Relaxed crystal structures

CaPb2TeO6 (R3), relaxed in HSE06:
{"group": "R3", "cell": {"a": 5.6, "c": 20.201}, "sites": [["Pb", "3a", 0, 0, 0.112], ["Pb", "3a", 0, 0, 0.9007], ["Ca", "3a", 0, 0, 0.3408], ["Te", "3a", 0, 0, 0.6728], ["O", "9b", 0.3819, 0.0519, 0.061], ["O", "9b", 0.3826, 0.3337, 0.9523]]}

Pb2TiGeO6 (P4mm), relaxed in HSE06:
{"group": "P4mm", "cell": {"a": 3.696, "c": 9.73}, "sites": [["Pb", "1a", 0, 0, 0], ["Pb", "1a", 0, 0, 0.4987], ["Ti", "1b", 0.5, 0.5, 0.2706], ["Ge", "1b", 0.5, 0.5, 0.7686], ["O", "1b", 0.5, 0.5, 0.091], ["O", "1b", 0.5, 0.5, 0.5919], ["O", "2c", 0.5, 0, 0.3291], ["O", "2c", 0.5, 0, 0.8293]]}

Pb5Ti6SnO18 (P4mm), relaxed in HSE06:
{"group": "P4mm", "cell": {"a": 3.804, "c": 28.153}, "sites": [["Sn", "1a", 0, 0, 0.9992], ["Pb", "1a", 0, 0, 0.1634], ["Pb", "1a", 0, 0, 0.3314], ["Pb", "1a", 0, 0, 0.4995], ["Pb", "1a", 0, 0, 0.6676], ["Pb", "1a", 0, 0, 0.8356], ["Ti", "1b", 0.5, 0.5, 0.0896], ["Ti", "1b", 0.5, 0.5, 0.2578], ["Ti", "1b", 0.5, 0.5, 0.4259], ["Ti", "1b", 0.5, 0.5, 0.5939], ["Ti", "1b", 0.5, 0.5, 0.762], ["Ti", "1b", 0.5, 0.5, 0.9303], ["O", "1b", 0.5, 0.5, 0.0286], ["O", "1b", 0.5, 0.5, 0.1971], ["O", "1b", 0.5, 0.5, 0.3651], ["O", "1b", 0.5, 0.5, 0.5332], ["O", "1b", 0.5, 0.5, 0.7013], ["O", "1b", 0.5, 0.5, 0.8696], ["O", "2c", 0.5, 0, 0.1089], ["O", "2c", 0.5, 0, 0.2769], ["O", "2c", 0.5, 0, 0.445], ["O", "2c", 0.5, 0, 0.613], ["O", "2c", 0.5, 0, 0.7811], ["O", "2c", 0.5, 0, 0.9488]]}

PbSnO3 (P63mc), relaxed in r2SCAN:
{"group": "P6_3mc", "cell": {"a": 6.072, "c": 5.624}, "sites": [["Pb", "2b", "1/3", "2/3", 0], ["Sn", "2a", 0, 0, 0.041], ["O", "6c", 0.147, 0.853, 0.7929]]}

CaPb2TeO6 (P-3), relaxed in r2SCAN:
{"group": "P-3", "cell": {"a": 6.095, "c": 6.004}, "sites": [["Te", "1a", 0, 0, 0], ["Ca", "1b", 0, 0, 0.5], ["Pb", "2d", "1/3", "2/3", 0.32], ["O", "6g", 0.2149, 0.2762, 0.1992]]}

Pb2O3 (Pnma), relaxed in HSE06:
{"group": "Pnma", "cell": {"a": 7.022, "b": 3.426, "c": 15.09}, "sites": [["Pb", "4c", 1.0342, 0.25, 0.0942], ["Pb", "4c", 1.0164, 0.75, 0.3017], ["O", "4c", 0.8633, 0.75, 0.0401], ["O", "4c", 0.1943, 0.75, 0.1456], ["O", "4c", 0.8949, 0.25, 0.2186]]}

PbTiO3 (P63mc), relaxed in r2SCAN:
{"group": "P6_3mc", "cell": {"a": 5.883, "c": 5.197}, "sites": [["Pb", "2b", "1/3", "2/3", 0], ["Ti", "2a", 0, 0, 0.0218], ["O", "6c", 0.1463, 0.8537, 0.7457]]}

PbGeO3 (Cmc21), relaxed in r2SCAN:
{"group": "Cmc2_1", "cell": {"a": 5.755, "b": 12.293, "c": 4.606}, "sites": [["Pb", "4a", 0, 0.3302, 0.751], ["Ge", "4a", 0, 0.0846, -0.1122], ["O", "4a", 0, 0.052, 0.266], ["O", "8b", 0.2386, 0.1675, 0.8197]]}

PbTiO3 (Cmc21), relaxed in HSE06:
{"group": "Cmc2_1", "cell": {"a": 5.979, "b": 10.246, "c": 5.519}, "sites": [["Pb", "4a", 0, 0.3464, 0], ["Ti", "4a", 0, 0.9521, 0.1422], ["O", "4a", 0, 0.217, 0.6693], ["O", "8b", 0.211, 0.9861, 0.8826]]}
